Relaxed structures from a DFT study of these cases:
- a Ga vacancy with added 2 H near the interface of amorphous SiO2 on amorphous InGaZnO4 (model 2)
- a Ga vacancy near the interface of amorphous SiO2 on amorphous InGaZnO4 (model 2)

They can include metastable forms and reference structures, such as a clean host or a free molecule. Learned potentials proposed many of the starting structures, and made any amorphous part.

A periodic cell (Ga19H2In20O150Si35Zn20, charge +1, net moment 2 μB), relaxed in r2SCAN:
246
Lattice="11 0 0 0 11 0 0 0 26.7144" pbc="T T T"
In 8.352 5.78 0.067
In 0.014 9.048 0.092
O 3.47 9.116 0.069
O 6.984 1.462 0.194
Zn 9.019 1.216 0.252
Zn 10.716 3.558 0.639
O 7.226 3.961 0.567
O 6.636 6.911 0.713
O 6.789 9.488 0.915
Zn 5.877 0.171 0.964
Ga 2.543 10.541 1.115
O 9.733 10.604 1.073
Zn 2.672 7.595 1.218
O 9.747 7.88 1.333
Zn 2.345 2.572 1.736
O 3.93 6.262 1.7
O 4.231 0.034 1.815
O 9.546 2.426 1.816
O 1.47 9.188 1.839
O 1.013 4.082 2.046
O 9.069 5.369 2.076
O 1.623 0.868 2.193
In 8.451 9.233 2.295
Zn 10.695 6.588 2.369
Zn 10.577 0.748 2.502
In 7.896 3.452 2.601
In 5.704 6.661 2.586
O 3.52 3.341 2.99
O 1.478 6.853 2.959
In 2.817 5.262 3.203
O 6.591 2.043 3.409
O 7.454 7.655 3.441
Ga 4.594 10.268 3.487
O 9.04 10.838 3.55
O 6.751 5.082 3.63
Ga 1.65 8.596 3.668
O 3.563 8.764 3.739
In 0.066 3.615 3.836
Ga 8.488 5.994 3.836
O 6.417 10.231 3.778
Zn 4.79 2.415 4.05
O 0.14 1.617 4.248
Zn 1.927 0.845 4.339
O 9.138 4.059 4.402
O 4.436 6.252 4.427
O 10.06 6.748 4.423
O 3.883 0.621 4.521
Ga 7.283 0.746 4.535
O 0.916 10.022 4.653
O 1.547 4.641 5.104
Zn 6.909 8.681 5.122
Zn 10.055 0.018 5.242
Ga 5.739 5.146 5.317
Ga 3.746 7.716 5.481
O 1.819 7.79 5.561
O 8.648 1.319 5.697
O 4.57 3.649 5.658
O 5.073 9.013 5.995
O 8.411 9.584 6.01
In 0.246 6.335 6.126
O 6.683 6.751 6.065
O 6.178 1.031 6.226
Ga 2.766 3.631 6.193
O 2.355 1.813 6.253
O 7.042 4.229 6.381
In 4.333 0.066 6.548
In 9.039 3.256 6.454
Ga 1.129 9.48 6.495
O 0.03 0 6.96
O 9.562 5.298 7.047
O 3.993 6.674 7.056
Zn 6.042 2.797 7.288
Ga 7.787 5.829 7.253
O 2.714 9.906 7.307
Zn 7.794 0.476 7.377
O 10.882 8.354 7.441
Ga 0.958 1.507 7.466
O 10.881 2.995 7.462
Zn 5.632 7.69 7.497
Ga 9.071 8.874 7.545
O 2.74 4.17 7.939
O 7.951 2.332 8.177
O 1.037 6.132 8.159
O 8.27 7.42 8.303
Ga 2.942 6.017 8.398
O 4.748 0.315 8.597
O 8.349 10.152 8.746
Zn 0.146 4.444 8.774
O 7.118 5.347 8.943
O 1.766 1.488 9.134
O 5.226 3.099 9.054
O 5.45 8.515 9.136
Ga 0.625 7.789 9.228
In 3.636 9.586 9.178
Zn 3.165 2.92 9.342
O 2.549 7.708 9.572
Ga 8.655 6.187 9.809
Ga 8.573 2.75 9.861
Ga 5.671 4.723 9.879
O 4.091 5.686 9.87
O 0.47 9.551 10.025
Zn 9.841 10.589 9.967
O 9.367 4.433 10.145
O 9.921 1.51 10.213
In 5.477 1.274 10.281
O 10.327 7.02 10.271
In 7.048 8.986 10.315
Ga 0.654 2.049 10.497
O 0.934 3.854 10.553
O 7.321 2.111 11.091
O 3.795 2.259 11.147
O 3.451 10.37 11.09
Ga 3.651 6.989 11.172
O 7.872 7.199 11.166
O 6.139 10.582 11.408
H 3.191 1.589 11.505
O 8.798 9.794 11.515
O 6.208 4.801 11.59
In 1.52 10.047 11.743
Zn 10.724 4.801 11.754
O 5.219 7.797 11.912
O 1.067 1.123 12.037
In 9.643 7.966 12.248
O 2.618 8.132 12.342
In 7.807 0.467 12.426
O 2.726 5.781 12.361
H 4.169 3.161 12.624
In 6.709 6.429 12.793
In 4.482 9.604 12.791
Zn 6.562 3.417 12.906
O 10.671 6.295 12.913
Zn 1.369 6.961 13.313
O 4.605 3.537 13.417
O 0.299 9.1 13.355
O 10.214 3.555 13.547
O 6.488 1.614 13.631
O 7.878 4.776 13.708
O 9.395 0.737 13.778
In 0.465 1.947 13.815
O 8.151 7.669 13.831
O 2.534 10.382 13.771
In 3.555 5.08 14.177
O 5.625 10.316 14.324
O 5.316 6.328 14.426
Si 1.246 9.8 14.519
O 2.129 2.92 14.597
Si 9.074 4.137 14.592
Si 5.744 0.828 14.864
O 0.349 0.059 15.126
O 2.225 6.422 15.127
Si 9.671 10.979 15.181
O 4.3 1.425 15.32
O 8.97 9.561 15.324
O 8.308 2.964 15.422
Si 8.194 8.141 15.378
Si 3.189 2.494 15.742
O 9.825 4.979 15.786
Si 5.353 7.234 15.782
O 4.054 8.207 15.773
O 1.478 8.828 15.769
O 6.665 8.136 15.923
O 3.939 3.96 16.125
Si 2.555 7.676 16.122
O 6.716 1.002 16.172
O 9.322 0.835 16.483
Si 8.055 1.837 16.539
O 8.992 7.277 16.469
O 2.394 2.005 17.043
O 5.163 6.158 16.988
Si 9.391 5.848 17.092
Si 4.693 4.676 17.412
O 2.484 7.401 17.694
O 5.94 3.792 17.868
O 8.171 5.127 17.886
O 8.088 2.457 18.026
O 10.53 6.125 18.208
O 0.474 0.734 18.304
Si 1.76 1.734 18.486
Si 7.425 3.841 18.523
O 3.649 4.728 18.621
O 1.269 3.109 19.183
Si 2.538 7.829 19.255
O 9.83 9.688 19.319
O 2.877 0.997 19.412
O 2.991 9.357 19.489
Si 10.759 0.015 19.57
Si 10.827 6.483 19.77
O 1.087 7.487 19.854
O 3.598 6.922 20.046
O 7.4 3.877 20.135
Si 3.776 5.33 20.129
Si 2.584 10.685 20.328
O 9.835 1.081 20.382
O 0.106 5.068 20.531
O 9.658 7.347 20.511
Si 1.214 3.877 20.611
O 0.992 10.611 20.558
O 5.229 5.14 20.733
Si 9.274 8.915 20.675
O 2.635 4.573 20.973
O 7.685 8.985 21.033
Si 6.502 4.418 21.377
O 0.962 2.744 21.743
Si 9.362 0.536 21.839
O 3.29 10.846 21.757
O 7.742 0.485 21.943
O 9.834 9.932 21.879
O 7.317 5.484 22.25
O 5.921 3.2 22.274
O 5.599 9.851 22.292
Si 7.192 9.968 22.253
Si 4.364 10.661 22.936
O 10.013 1.474 22.978
Si 0.443 2.223 23.173
O 9.591 4.966 23.402
O 8.838 7.391 23.408
O 4.934 1.068 23.491
Si 8.241 5.872 23.517
Si 5.34 2.617 23.645
O 7.78 9.689 23.748
O 1.363 1.198 24.053
O 3.972 3.351 24.195
O 0.471 3.476 24.184
O 3.73 9.85 24.183
O 0.917 6.004 24.297
Si 8.839 8.658 24.417
Si 10.76 4.879 24.488
O 6.481 2.84 24.789
O 3.219 7.323 24.819
O 7.513 5.628 24.911
O 10.25 9.225 24.904
Si 3.949 8.699 25.297
Si 2.042 6.367 25.402
O 5.552 8.449 25.43
Si 1.176 1.284 25.672
Si 3.459 3.517 25.718
O 8.13 8.147 25.817
O 2.735 4.947 25.922
O 10.204 4.9 26.039
O 10.764 1.872 26.209
O 2.371 2.358 26.266
O 1.469 10.829 26.314
Si 6.36 2.918 26.402
Si 6.69 8.27 26.539
O 1.295 7.158 26.606
O 4.749 3.174 26.69

A periodic cell (Ga19H2In20O150Si35Zn20, charge -1), relaxed in r2SCAN:
246
Lattice="11 0 0 0 11 0 0 0 26.7144" pbc="T T T"
In 8.395 5.852 0.126
In 10.985 9.033 0.06
O 3.446 9.088 0.05
Zn 9.023 1.161 0.238
O 6.99 1.484 0.166
O 7.219 3.999 0.567
Zn 10.705 3.532 0.653
O 6.633 6.955 0.712
O 6.786 9.533 0.903
O 9.737 10.538 0.991
Zn 5.928 0.253 1.097
Ga 2.528 10.521 1.1
Zn 2.662 7.574 1.228
O 9.703 7.784 1.254
O 3.94 6.252 1.7
O 4.221 0.004 1.794
O 9.52 2.393 1.783
Zn 2.344 2.542 1.788
O 1.446 9.161 1.817
O 1.006 4.052 2.058
O 9.076 5.329 2.095
O 1.613 0.837 2.156
In 8.474 9.231 2.262
Zn 10.693 6.572 2.368
Zn 10.544 0.723 2.47
In 7.887 3.429 2.59
In 5.712 6.656 2.595
O 1.481 6.828 2.943
O 3.576 3.336 2.956
In 2.836 5.239 3.212
O 6.583 1.956 3.297
O 7.474 7.63 3.434
Ga 4.558 10.238 3.473
O 6.745 5.058 3.636
O 8.947 10.8 3.556
Ga 1.639 8.577 3.659
O 3.545 8.725 3.705
O 6.367 10.178 3.738
In 0.061 3.613 3.865
Ga 8.49 5.964 3.852
Zn 4.819 2.372 4.053
O 0.16 1.626 4.245
Zn 1.911 0.815 4.29
Ga 7.346 0.669 4.436
O 9.116 4.043 4.392
O 4.448 6.245 4.433
O 10.074 6.732 4.404
O 3.846 0.603 4.481
O 0.927 10.006 4.637
O 1.574 4.622 5.087
Zn 6.886 8.674 5.104
Zn 10.093 0.112 5.196
Ga 5.744 5.129 5.336
Ga 3.734 7.705 5.479
O 1.812 7.777 5.547
O 4.572 3.634 5.618
O 8.619 1.326 5.657
O 5.043 8.999 5.974
O 6.134 1.033 6.139
In 0.254 6.331 6.113
O 6.709 6.74 6.075
O 8.276 9.584 6.118
Ga 2.785 3.599 6.191
O 2.404 1.777 6.284
In 8.996 3.214 6.449
O 7.02 4.216 6.425
In 4.296 0.088 6.526
Ga 1.12 9.491 6.493
O 9.556 5.275 6.99
O 0.038 10.993 6.961
O 3.993 6.673 7.057
Zn 7.734 0.382 7.292
Zn 6.03 2.734 7.314
Ga 7.79 5.814 7.292
O 2.713 9.883 7.313
O 10.892 2.979 7.365
O 10.883 8.351 7.445
Ga 0.971 1.494 7.466
Zn 5.637 7.683 7.473
Ga 9.068 8.862 7.573
O 2.779 4.181 7.908
O 7.909 2.233 8.138
O 1.043 6.123 8.119
Ga 2.947 6.01 8.4
O 8.381 7.366 8.369
O 4.842 0.238 8.546
Zn 0.024 4.454 8.666
O 8.357 10.124 8.787
O 7.038 5.415 8.96
O 5.194 3.067 9.075
O 5.489 8.46 9.135
O 1.732 1.523 9.153
Ga 0.632 7.771 9.22
In 3.686 9.54 9.162
Zn 3.066 3.056 9.442
O 2.544 7.691 9.574
Ga 8.5 2.685 9.819
O 9.344 4.339 9.886
Ga 5.639 4.695 9.895
O 4.04 5.641 9.912
Ga 8.683 6.093 9.852
Zn 9.849 10.58 9.987
O 0.439 9.493 10.087
O 9.891 1.503 10.216
In 5.343 1.211 10.302
O 10.473 6.825 10.318
In 7.106 8.928 10.292
O 1.03 3.906 10.397
Ga 0.591 2.12 10.483
O 3.52 10.536 10.99
O 7.259 2.051 11.063
O 3.765 2.35 11.2
O 7.961 7.155 11.2
Ga 3.571 6.933 11.261
O 6.148 10.509 11.389
O 8.811 9.747 11.526
H 3.123 1.728 11.577
O 6.275 4.762 11.583
Zn 0.472 5.282 11.571
In 1.599 10.124 11.713
O 5.226 7.7 11.898
O 1.053 1.206 12.015
O 2.567 5.707 12.335
In 9.698 7.964 12.292
O 2.701 8.321 12.32
In 7.778 0.433 12.392
H 4.224 3.187 12.66
In 4.488 9.578 12.684
In 6.729 6.397 12.803
Zn 6.584 3.394 12.926
O 10.822 6.375 12.964
Zn 1.493 7.171 13.389
O 0.32 9.187 13.365
O 4.647 3.567 13.46
O 6.47 1.58 13.631
O 10.158 3.413 13.747
O 9.291 0.643 13.791
In 0.523 1.954 13.844
O 7.869 4.754 13.776
O 2.49 10.586 13.769
O 8.197 7.638 13.867
In 3.48 5.087 14.098
O 5.541 10.29 14.29
O 5.278 6.355 14.419
Si 1.254 9.91 14.511
O 2.173 2.994 14.593
Si 9.025 4.069 14.685
Si 5.71 0.787 14.843
O 0.309 0.122 15.157
O 2.269 6.489 15.168
Si 9.632 10.962 15.197
O 4.301 1.439 15.339
Si 8.216 8.108 15.412
O 9.049 9.495 15.43
O 8.142 2.994 15.552
Si 3.225 2.545 15.734
Si 5.361 7.252 15.771
O 4.093 8.257 15.846
O 1.542 8.929 15.755
O 9.798 4.921 15.87
O 6.672 8.16 15.904
O 3.972 3.997 16.129
Si 2.582 7.753 16.14
O 6.671 0.898 16.174
O 9.269 0.831 16.495
O 8.919 7.209 16.545
Si 7.966 1.78 16.58
O 2.401 2.064 17.034
O 5.223 6.182 16.998
Si 9.378 5.798 17.157
Si 4.712 4.713 17.408
O 2.459 7.478 17.715
O 5.922 3.808 17.925
O 8.218 5.041 18.007
O 7.979 2.345 18.098
O 10.541 6.134 18.24
O 0.487 0.773 18.292
Si 1.771 1.778 18.47
Si 7.404 3.772 18.581
O 3.646 4.791 18.605
O 1.273 3.143 19.186
Si 2.541 7.869 19.276
O 9.854 9.717 19.302
O 2.886 1.036 19.401
O 2.999 9.394 19.527
Si 10.769 0.055 19.554
Si 10.838 6.506 19.792
O 1.098 7.512 19.892
Si 3.787 5.364 20.118
O 3.61 6.959 20.058
O 7.378 3.806 20.196
Si 2.591 10.738 20.335
O 9.835 1.115 20.359
O 9.663 7.381 20.514
Si 1.227 3.902 20.619
O 0.119 5.095 20.564
O 0.997 10.667 20.556
O 5.241 5.158 20.722
Si 9.281 8.95 20.657
O 2.651 4.6 20.967
O 7.688 9.03 20.997
Si 6.468 4.387 21.404
O 0.983 2.76 21.74
Si 9.361 0.572 21.816
O 3.3 10.911 21.762
O 7.74 0.522 21.912
O 9.837 9.97 21.854
Si 7.194 10.003 22.228
O 5.834 3.174 22.267
O 7.278 5.425 22.311
O 5.6 9.883 22.268
Si 4.364 10.668 22.945
O 10.014 1.504 22.954
Si 0.451 2.237 23.17
O 9.588 4.994 23.416
O 8.752 7.401 23.368
O 4.94 1.051 23.552
Si 8.22 5.869 23.55
Si 5.314 2.613 23.672
O 7.799 9.73 23.712
O 1.365 1.205 24.038
O 3.711 9.815 24.147
O 3.941 3.34 24.202
O 0.466 3.489 24.173
O 0.922 6.001 24.287
Si 8.826 8.662 24.388
Si 10.758 4.887 24.503
O 6.474 2.886 24.779
O 3.229 7.3 24.799
O 10.273 9.149 24.833
O 7.543 5.649 24.968
Si 3.94 8.684 25.288
Si 2.045 6.36 25.398
O 5.545 8.464 25.414
Si 1.179 1.276 25.667
Si 3.448 3.508 25.736
O 8.107 8.206 25.791
O 2.728 4.941 25.924
O 10.217 4.899 26.051
O 10.763 1.864 26.181
O 2.368 2.347 26.259
O 1.48 10.813 26.273
Si 6.37 2.947 26.403
Si 6.678 8.316 26.539
O 1.297 7.153 26.591
O 4.752 3.18 26.683

A periodic cell (Ga19H2In20O150Si35Zn20, charge +3, net moment 2 μB), relaxed in r2SCAN:
246
Lattice="11 0 0 0 11 0 0 0 26.7144" pbc="T T T"
In 8.362 5.907 0.031
In 10.942 9.132 0.005
O 3.446 9.196 0.019
Zn 9.007 1.278 0.204
O 6.975 1.576 0.223
Zn 10.763 3.632 0.513
O 7.204 4.074 0.553
O 6.617 6.996 0.68
Zn 5.829 0.238 0.86
O 6.734 9.565 0.875
O 9.685 10.659 0.987
Zn 2.657 7.672 1.149
Ga 2.501 10.591 1.062
O 9.692 7.944 1.256
O 3.917 6.347 1.645
O 4.185 0.148 1.75
Zn 2.432 2.579 1.662
O 9.633 2.542 1.84
O 1.447 9.232 1.804
O 1.11 4.143 1.89
O 9.077 5.457 2.026
O 1.576 0.925 2.159
In 8.436 9.353 2.224
Zn 10.706 6.702 2.263
Zn 10.542 0.768 2.424
In 7.899 3.544 2.53
In 5.692 6.736 2.545
O 3.523 3.359 2.995
O 1.448 6.884 2.982
In 2.817 5.291 3.086
O 6.651 2.148 3.449
O 7.426 7.755 3.41
Ga 4.559 10.356 3.403
In 0.052 3.59 3.555
O 6.781 5.162 3.619
Ga 1.649 8.664 3.618
O 8.945 10.9 3.59
Ga 8.489 6.123 3.747
O 3.565 8.829 3.685
O 6.356 10.307 3.751
Zn 4.83 2.455 4.019
Zn 1.898 0.857 4.191
O 9.214 4.17 4.286
Ga 7.373 0.764 4.441
O 0.196 1.746 4.384
O 4.449 6.277 4.377
O 10.019 6.927 4.356
O 3.819 0.69 4.481
O 0.909 10.074 4.634
O 1.555 4.632 5.004
Zn 6.902 8.776 5.058
Zn 10.133 0.175 5.17
Ga 5.779 5.187 5.29
Ga 3.752 7.743 5.404
O 1.832 7.876 5.509
O 4.634 3.688 5.663
O 8.631 1.374 5.766
In 0.351 6.344 5.823
O 5.07 9.026 5.948
Ga 2.79 3.708 6.114
O 6.724 6.704 6.101
O 6.149 0.993 6.222
In 9.132 3.317 6.2
O 8.246 9.572 6.23
In 4.302 0.036 6.447
O 7.142 4.174 6.411
O 2.445 1.896 6.498
Ga 1.081 9.513 6.487
O 9.622 5.329 6.915
O 0.023 0.038 6.969
O 4.056 6.707 6.987
Zn 6.094 2.742 7.177
Zn 7.828 0.293 7.277
Ga 7.826 5.787 7.288
O 2.695 9.896 7.284
Zn 5.667 7.743 7.42
Ga 0.867 1.564 7.478
O 10.681 2.977 7.646
O 10.863 8.43 7.571
Ga 9.02 8.783 7.673
O 1.214 6.187 7.791
O 2.83 4.15 7.913
Ga 3.032 5.99 8.294
Zn 10.986 4.738 8.366
O 8.271 7.281 8.432
O 7.622 1.861 8.543
O 4.466 0.525 8.557
Zn 3.41 2.37 8.591
O 8.293 9.994 8.934
O 7.226 5.099 9.007
O 5.455 8.638 9.032
O 5.216 3.043 9.096
Ga 0.58 7.548 9.146
In 3.602 9.573 9.117
O 1.748 1.534 9.16
O 2.472 7.655 9.589
In 6 1.145 9.823
O 4.221 5.8 9.794
O 10.555 6.108 9.766
Ga 5.671 4.657 9.885
Ga 8.701 5.909 9.893
Ga 8.667 2.494 9.952
O 10.048 1.306 10.139
Zn 9.68 10.418 10.229
In 6.982 8.809 10.382
O 10.968 8.892 10.524
Ga 0.746 1.762 10.618
O 9.151 4.133 10.614
O 3.282 10.234 11.024
Ga 3.671 6.949 11.176
O 8.023 7.022 11.22
O 5.985 10.576 11.25
O 7.422 1.964 11.276
O 3.962 2.264 11.489
O 0.983 3.376 11.62
H 1.83 3.852 11.566
O 5.928 4.697 11.737
O 8.533 9.692 11.726
In 1.487 9.656 11.768
O 5.321 7.802 11.87
Zn 10.375 4.617 12.036
O 0.886 0.711 12.11
H 4.284 4.787 12.06
O 3.394 5.181 12.301
O 2.658 7.871 12.425
In 9.628 8.02 12.359
O 3.675 1.619 12.469
In 7.427 0.277 12.666
Zn 7.011 3.341 12.651
O 10.756 6.329 12.712
In 4.421 9.621 12.702
In 6.747 6.372 12.842
Zn 1.258 7.054 13.523
O 0.355 8.955 13.541
O 8.05 4.726 13.624
O 6.223 1.943 13.703
In 0.701 2.009 13.688
O 9.093 0.694 13.805
O 10.279 3.467 13.8
O 2.589 10.299 13.804
O 8.199 7.561 13.923
O 5.742 10.515 14.098
In 3.46 5.143 14.363
O 5.3 6.278 14.449
O 2.376 3.104 14.506
Si 1.274 9.856 14.591
Si 9.091 4.111 14.737
Si 5.697 0.969 14.878
O 0.305 0.152 14.982
Si 9.611 0.003 15.143
O 2.143 6.51 15.224
O 4.219 1.382 15.422
Si 8.203 8.143 15.441
O 9.07 9.506 15.358
O 8.215 3.046 15.568
O 4.054 8.21 15.741
Si 3.221 2.565 15.809
O 9.814 5.065 15.84
Si 5.366 7.263 15.779
O 6.623 8.245 15.822
O 1.518 8.987 15.921
O 4.081 3.99 16.121
O 6.688 1.008 16.164
Si 2.556 7.785 16.215
O 9.297 0.836 16.471
Si 8.027 1.819 16.603
O 8.832 7.267 16.619
O 2.24 2.178 16.984
O 5.262 6.205 17.002
Si 9.389 5.872 17.201
Si 4.786 4.738 17.471
O 2.562 7.468 17.763
O 5.987 3.82 17.941
O 8.27 5.038 18.007
O 8.046 2.363 18.112
O 10.573 6.221 18.234
O 0.413 0.823 18.265
Si 1.681 1.826 18.47
Si 7.469 3.78 18.627
O 3.649 4.816 18.58
O 1.224 3.202 19.17
O 2.847 1.069 19.308
Si 2.577 7.907 19.335
O 9.805 9.759 19.288
Si 10.726 0.087 19.546
O 3.041 9.432 19.539
Si 10.847 6.58 19.809
O 1.108 7.584 19.89
Si 3.786 5.368 20.124
O 3.618 6.964 20.104
O 7.44 3.816 20.226
Si 2.58 10.792 20.3
O 9.818 1.162 20.357
O 9.655 7.433 20.508
O 0.987 10.691 20.498
Si 1.203 3.947 20.616
O 5.264 5.124 20.632
O 0.125 5.163 20.561
Si 9.246 8.998 20.655
O 2.652 4.595 20.951
O 7.654 9.066 20.987
Si 6.488 4.425 21.396
O 3.27 0.03 21.725
O 0.943 2.797 21.718
Si 9.325 0.62 21.811
O 9.81 10.02 21.845
O 7.705 0.568 21.89
O 7.254 5.532 22.25
O 5.55 9.947 22.221
Si 7.145 10.054 22.2
O 5.86 3.232 22.279
Si 4.33 10.744 22.906
O 9.973 1.555 22.953
Si 0.407 2.291 23.148
O 8.765 7.469 23.35
O 9.56 5.054 23.351
O 4.918 1.108 23.547
Si 8.202 5.946 23.491
Si 5.306 2.663 23.663
O 7.729 9.776 23.695
O 1.334 1.264 24.017
O 0.44 3.552 24.147
O 3.672 9.886 24.108
O 3.937 3.409 24.184
O 0.895 6.082 24.244
Si 10.733 4.963 24.429
Si 8.792 8.74 24.353
O 6.451 2.918 24.794
O 3.193 7.373 24.801
O 10.217 9.284 24.81
O 7.499 5.701 24.898
Si 3.915 8.761 25.243
Si 2.003 6.43 25.37
O 5.518 8.523 25.381
Si 1.15 1.339 25.632
Si 3.425 3.587 25.701
O 8.094 8.243 25.769
O 2.679 5.003 25.901
O 10.187 4.991 25.985
O 10.737 1.939 26.162
O 2.357 2.399 26.241
O 1.423 10.884 26.275
Si 6.333 3.02 26.402
Si 6.654 8.349 26.492
O 1.253 7.222 26.576
O 4.715 3.262 26.688

A periodic cell (Ga19H2In20O150Si35Zn20, charge +3, net moment 2 μB), relaxed in r2SCAN:
246
Lattice="11 0 0 0 11 0 0 0 26.7144" pbc="T T T"
In 8.352 5.885 0.029
In 10.951 9.125 0.019
O 3.457 9.201 0.011
Zn 9.008 1.274 0.204
O 6.975 1.561 0.228
Zn 10.769 3.629 0.527
O 7.209 4.054 0.556
O 6.612 6.981 0.686
Zn 5.831 0.221 0.86
O 6.739 9.551 0.882
O 9.688 10.658 0.991
Zn 2.677 7.674 1.149
Ga 2.51 10.588 1.064
O 9.708 7.952 1.283
Zn 2.438 2.579 1.676
O 3.917 6.344 1.674
O 4.191 0.142 1.761
O 1.475 9.223 1.819
O 9.64 2.538 1.854
O 1.113 4.139 1.909
O 9.072 5.455 2.031
O 1.577 0.921 2.162
In 8.442 9.356 2.233
Zn 10.709 6.695 2.275
Zn 10.544 0.765 2.425
In 7.904 3.538 2.538
In 5.695 6.734 2.561
O 3.524 3.352 3.019
O 1.444 6.872 3.01
In 2.817 5.286 3.113
O 7.427 7.751 3.412
Ga 4.569 10.35 3.412
O 6.656 2.149 3.466
In 0.06 3.58 3.575
O 6.782 5.154 3.629
Ga 1.674 8.649 3.633
O 8.957 10.906 3.599
O 3.59 8.815 3.705
Ga 8.489 6.119 3.753
O 6.367 10.306 3.758
Zn 4.833 2.447 4.039
Zn 1.905 0.836 4.181
O 9.222 4.167 4.301
O 0.22 1.741 4.41
O 4.449 6.262 4.412
O 10.012 6.926 4.373
O 3.821 0.677 4.497
Ga 7.382 0.764 4.456
O 0.93 10.057 4.646
O 1.564 4.626 5.035
Zn 6.914 8.774 5.058
Zn 10.144 0.174 5.183
Ga 5.79 5.171 5.304
Ga 3.771 7.73 5.437
O 1.858 7.859 5.532
O 4.645 3.675 5.692
O 8.644 1.379 5.781
In 0.343 6.347 5.836
O 5.087 9.015 5.971
Ga 2.8 3.706 6.147
O 6.736 6.703 6.088
O 6.158 0.985 6.222
In 9.149 3.32 6.221
O 8.257 9.583 6.216
O 7.148 4.17 6.439
In 4.307 0.021 6.461
Ga 1.1 9.508 6.5
O 2.487 1.895 6.555
O 9.62 5.327 6.942
O 0.044 0.038 6.975
O 4.09 6.703 7.05
Zn 6.109 2.724 7.195
Zn 7.832 0.303 7.285
Ga 7.831 5.798 7.285
O 2.713 9.858 7.32
Zn 5.718 7.749 7.432
Ga 0.881 1.56 7.505
O 10.869 8.421 7.548
O 10.716 2.994 7.647
Ga 9.037 8.8 7.658
O 1.187 6.197 7.803
O 2.851 4.165 7.949
Ga 2.982 6.013 8.283
Zn 10.97 4.743 8.426
O 8.264 7.31 8.417
O 4.509 0.49 8.556
O 7.612 1.88 8.558
Zn 3.418 2.332 8.597
O 8.3 10.018 8.916
O 7.161 5.196 9.011
O 5.452 8.553 9.083
O 1.759 1.516 9.178
O 5.21 2.994 9.188
Ga 0.58 7.574 9.166
In 3.632 9.553 9.154
O 2.536 7.531 9.635
O 10.529 6.155 9.77
In 6.022 1.095 9.854
Ga 8.682 5.958 9.897
Ga 8.663 2.499 9.977
Ga 5.797 4.537 9.999
O 4.122 5.542 9.968
O 10.074 1.351 10.119
Zn 9.717 10.455 10.186
H 3.576 4.888 10.444
In 7.015 8.808 10.386
O 0.061 8.981 10.434
Ga 0.747 1.931 10.603
O 9.064 4.174 10.607
O 3.301 10.331 11.006
O 8.029 7.063 11.234
O 7.44 1.938 11.304
O 0.859 3.669 11.269
Ga 3.596 6.989 11.34
O 6.015 10.526 11.266
H 1.687 4.114 11.533
O 3.468 2.654 11.633
O 8.591 9.72 11.697
O 6.005 4.668 11.805
In 1.464 9.854 11.754
O 4.24 1.766 11.906
O 5.28 7.762 11.892
O 0.942 0.911 12.102
Zn 10.305 4.662 12.054
O 2.855 5.486 12.321
In 9.648 8.073 12.43
O 2.667 8.147 12.47
In 7.445 0.247 12.691
Zn 7.067 3.318 12.72
O 10.727 6.372 12.73
In 4.368 9.638 12.732
In 6.762 6.363 12.843
Zn 1.424 6.865 13.3
O 0.298 9.112 13.436
O 8.129 4.711 13.646
O 6.258 1.923 13.743
In 0.704 1.933 13.835
O 10.344 3.449 13.815
O 2.538 10.46 13.832
O 9.093 0.652 13.861
O 8.178 7.569 13.924
O 5.741 10.499 14.097
In 3.512 5.05 14.203
O 5.319 6.22 14.425
O 2.439 3.036 14.452
Si 1.248 9.853 14.558
Si 9.152 4.08 14.765
Si 5.712 0.941 14.902
O 0.29 0.131 15.07
O 2.186 6.413 15.143
Si 9.599 10.956 15.203
O 9.066 9.457 15.404
O 4.244 1.346 15.461
Si 8.174 8.11 15.458
O 8.275 3.002 15.584
Si 5.34 7.232 15.741
O 4.03 8.177 15.66
Si 3.251 2.548 15.795
O 6.592 8.224 15.809
O 1.479 8.882 15.807
O 9.864 5.027 15.877
O 4.109 3.97 16.074
Si 2.534 7.695 16.114
O 6.705 0.975 16.183
O 9.287 0.78 16.534
Si 8.038 1.79 16.63
O 8.78 7.202 16.618
O 2.232 2.2 16.956
O 5.243 6.199 16.982
Si 9.403 5.844 17.216
Si 4.792 4.719 17.429
O 2.537 7.442 17.683
O 6.01 3.824 17.906
O 8.311 5 18.043
O 8.038 2.336 18.135
O 10.582 6.241 18.234
O 0.426 0.834 18.253
Si 1.698 1.835 18.45
Si 7.47 3.76 18.635
O 3.666 4.768 18.553
O 1.242 3.2 19.172
Si 2.591 7.897 19.247
O 2.869 1.066 19.275
O 9.82 9.768 19.287
Si 10.746 0.093 19.535
O 3.047 9.428 19.451
Si 10.873 6.587 19.806
O 1.144 7.577 19.863
O 3.653 6.965 20.003
Si 3.804 5.37 20.078
O 7.421 3.788 20.233
Si 2.604 10.773 20.248
O 9.847 1.168 20.358
O 9.696 7.445 20.524
O 1.013 10.685 20.472
Si 1.223 3.957 20.61
O 5.273 5.138 20.621
O 0.138 5.165 20.556
Si 9.278 9.006 20.659
O 2.667 4.624 20.928
O 7.687 9.068 20.999
Si 6.479 4.424 21.394
O 0.978 2.817 21.729
O 3.303 10.983 21.676
Si 9.354 0.626 21.812
O 9.843 10.028 21.848
O 7.735 0.569 21.902
O 7.264 5.522 22.246
O 5.583 9.94 22.231
Si 7.177 10.053 22.21
O 5.837 3.244 22.285
Si 4.34 10.727 22.882
O 10 1.566 22.952
Si 0.434 2.301 23.151
O 9.564 5.039 23.363
O 8.77 7.454 23.362
O 4.896 1.105 23.523
Si 8.204 5.93 23.493
Si 5.29 2.656 23.661
O 7.756 9.772 23.708
O 1.351 1.268 24.027
O 3.683 9.87 24.088
O 3.926 3.401 24.197
O 0.458 3.554 24.163
O 0.895 6.084 24.26
Si 10.738 4.959 24.441
Si 8.805 8.723 24.365
O 6.438 2.895 24.796
O 3.2 7.366 24.81
O 10.232 9.26 24.824
O 7.493 5.681 24.896
Si 3.925 8.759 25.235
Si 2.008 6.427 25.381
O 5.528 8.518 25.383
Si 1.152 1.339 25.64
Si 3.424 3.583 25.715
O 8.102 8.224 25.781
O 2.682 5.001 25.917
O 10.189 4.985 25.997
O 10.739 1.937 26.17
O 2.356 2.397 26.26
O 1.424 10.882 26.284
Si 6.331 3.003 26.405
Si 6.659 8.335 26.498
O 1.265 7.22 26.592
O 4.716 3.256 26.7
